Relaxed structures from a DFT study of a free-standing (100) film of 6 cation layers cut from θ (C2/m) Al2O3; indexed on a 11.8 × 2.9 × 5.6 Å cell, 2×1 cell, with 3 HF taken up on each face per 33 Å² cell

They can include metastable forms, forms that only their symmetry keeps from distorting, and reference structures, such as a clean host or a free molecule. Many lattices were held, and may come from another functional. Learned potentials proposed many of the starting structures, and made any amorphous part.

A film (24 Al, 6 F, 6 H and 36 O atoms), relaxed in r2SCAN+rVV10:
72
Lattice="5.8074 0 0 0 5.6099 0 0 0 35.3" pbc="T T F"
F 4.466 1.177 6.979
H 5.132 1.678 7.465
H 3.263 2.011 7.683
H 1.798 2.656 7.955
O 2.738 2.646 8.225
F 0.148 2.581 8.298
O 4.345 1.513 10.043
O 4.364 4.05 10.042
F 1.435 1.198 10.054
Al 3.008 2.813 10.082
Al 5.713 2.797 10.059
O 1.456 3.834 10.119
Al 4.353 5.59 10.881
Al 1.447 5.326 11.005
O 2.916 5.527 11.898
O 5.788 5.527 11.901
O 0.003 2.638 11.962
O 2.901 2.64 11.968
Al 1.45 2.665 12.95
Al 4.357 2.676 12.949
O 1.45 4.227 13.761
O 4.354 4.216 13.797
Al 2.91 5.401 13.756
Al 5.798 5.401 13.757
O 1.451 1.152 13.915
O 4.354 1.155 13.915
O 0 5.58 15.672
O 2.901 5.58 15.671
Al 1.451 1.329 15.841
Al 4.354 1.332 15.842
O 0 2.504 15.812
O 2.901 2.504 15.812
Al 2.902 4.058 16.621
Al 5.806 4.058 16.622
O 1.45 4.111 17.602
O 4.354 4.111 17.602
O 1.45 1.197 17.704
O 4.354 1.198 17.704
Al 2.902 1.251 18.685
Al 5.806 1.25 18.685
O 2.904 2.804 19.494
O 5.804 2.804 19.494
Al 1.45 3.976 19.464
Al 4.354 3.98 19.464
O 2.903 5.338 19.634
O 5.804 5.339 19.634
O 1.45 4.154 21.391
O 4.354 4.156 21.39
O 1.449 1.093 21.509
O 4.352 1.081 21.545
Al 0.005 5.518 21.549
Al 2.893 5.518 21.549
Al 1.453 2.633 22.357
Al 4.352 2.644 22.356
O 2.906 2.671 23.344
O 5.803 2.669 23.338
O 0.011 5.392 23.407
O 2.883 5.392 23.405
Al 4.35 5.592 24.301
Al 1.448 5.329 24.425
O 4.358 1.475 25.187
Al 0.103 2.496 25.224
Al 2.808 2.511 25.246
O 1.458 1.258 25.264
O 1.44 3.796 25.263
F 4.338 4.111 25.252
F 3.05 2.728 27.007
O 5.641 2.663 27.081
H 4.7 2.655 27.351
H 0.358 3.3 27.621
H 2.227 3.635 27.837
F 1.56 4.137 28.321

A film (24 Al, 6 F, 6 H and 36 O atoms), relaxed in r2SCAN+rVV10:
72
Lattice="5.8074 0 0 0 5.6099 0 0 0 35.3" pbc="T T F"
F 1.564 4.243 7.01
H 2.229 3.728 7.483
H 0.361 3.387 7.687
H 4.706 2.732 7.944
O 5.646 2.738 8.215
F 3.048 2.804 8.292
O 1.46 1.286 10.001
Al 2.81 2.537 10.047
O 4.36 1.502 10.07
Al 0.105 2.521 10.069
O 1.441 3.826 10.071
F 4.34 4.133 10.074
Al 1.45 5.375 10.879
Al 4.351 0.026 10.982
O 0.01 5.484 11.889
O 2.888 5.484 11.891
O 2.912 2.645 11.954
O 5.8 2.642 11.96
Al 1.454 2.665 12.936
Al 4.354 2.679 12.95
Al 0.004 5.388 13.749
Al 2.896 5.388 13.75
O 1.45 4.206 13.786
O 4.354 4.217 13.791
O 1.45 1.144 13.899
O 4.353 1.144 13.891
O 2.901 5.577 15.661
O 5.806 5.577 15.66
Al 1.45 1.325 15.828
Al 4.353 1.322 15.828
O 2.903 2.497 15.796
O 5.804 2.497 15.796
Al 2.902 4.051 16.605
Al 5.805 4.051 16.605
O 1.449 4.103 17.586
O 4.353 4.104 17.585
O 1.449 1.192 17.69
O 4.353 1.191 17.69
Al 2.901 1.244 18.67
Al 5.805 1.244 18.67
Al 1.449 3.969 19.448
Al 4.353 3.973 19.448
O 2.902 2.797 19.479
O 5.803 2.797 19.479
O 2.902 5.331 19.618
O 5.803 5.331 19.618
O 1.448 4.146 21.375
O 4.352 4.149 21.374
O 1.448 1.085 21.492
O 4.351 1.073 21.528
Al 0.004 5.51 21.533
Al 2.892 5.51 21.532
Al 1.451 2.624 22.34
Al 4.35 2.637 22.338
O 2.904 2.663 23.326
O 5.801 2.66 23.32
O 0.01 5.384 23.39
O 2.882 5.384 23.388
Al 4.348 5.584 24.283
Al 1.447 5.321 24.408
O 1.456 1.251 25.246
O 4.356 1.467 25.17
Al 0.101 2.488 25.205
Al 2.806 2.503 25.228
O 1.438 3.788 25.244
F 4.337 4.102 25.233
F 3.048 2.722 26.989
O 5.639 2.657 27.063
H 4.698 2.648 27.332
H 0.355 3.296 27.6
H 2.225 3.635 27.81
F 1.559 4.142 28.29

A film (24 Al, 6 F, 6 H and 36 O atoms), relaxed in r2SCAN+rVV10:
72
Lattice="5.8074 0 0 0 5.6099 0 0 0 35.7" pbc="T T F"
F 4.472 3.565 7.016
H 5.149 3.228 7.615
H 3.304 2.957 7.93
H 1.778 2.638 8.347
O 2.717 2.539 8.604
F 0.144 2.62 8.681
F 1.453 1.21 10.438
O 4.355 1.504 10.443
O 4.347 4.039 10.404
Al 2.998 2.782 10.463
Al 5.707 2.791 10.45
O 1.452 3.828 10.513
Al 4.353 5.575 11.26
Al 1.451 5.325 11.386
O 0.001 2.634 12.349
O 2.918 5.518 12.281
O 5.789 5.517 12.279
O 2.899 2.632 12.353
Al 1.449 2.66 13.335
Al 4.355 2.666 13.333
O 1.45 4.221 14.146
Al 2.91 5.393 14.139
Al 5.797 5.393 14.138
O 4.354 4.208 14.179
O 1.449 1.145 14.297
O 4.354 1.145 14.298
O 2.9 5.572 16.054
O 5.807 5.572 16.054
Al 1.45 1.32 16.223
Al 4.353 1.323 16.224
O 2.9 2.496 16.193
O 5.807 2.496 16.193
Al 2.902 4.049 17.002
Al 5.805 4.05 17.002
O 1.45 4.102 17.983
O 4.353 4.102 17.982
O 1.45 1.188 18.085
O 4.353 1.189 18.085
Al 2.901 1.241 19.065
Al 5.805 1.241 19.065
Al 1.45 3.966 19.844
Al 4.354 3.97 19.844
O 2.903 2.795 19.875
O 5.804 2.795 19.874
O 2.903 5.329 20.014
O 5.804 5.329 20.014
O 1.45 4.144 21.77
O 4.354 4.147 21.77
O 1.45 1.083 21.887
O 4.353 1.071 21.924
Al 0.005 5.508 21.929
Al 2.893 5.508 21.928
Al 1.453 2.622 22.736
Al 4.353 2.634 22.734
O 2.906 2.661 23.722
O 5.803 2.658 23.716
O 0.011 5.382 23.786
O 2.883 5.381 23.783
Al 4.35 5.582 24.68
Al 1.449 5.318 24.804
O 1.458 1.248 25.643
O 4.358 1.465 25.566
Al 0.103 2.486 25.602
Al 2.808 2.501 25.625
O 1.44 3.786 25.641
F 4.339 4.101 25.631
F 3.05 2.72 27.385
O 5.642 2.654 27.46
H 4.701 2.646 27.729
H 0.357 3.295 27.996
H 2.226 3.635 28.205
F 1.56 4.143 28.684
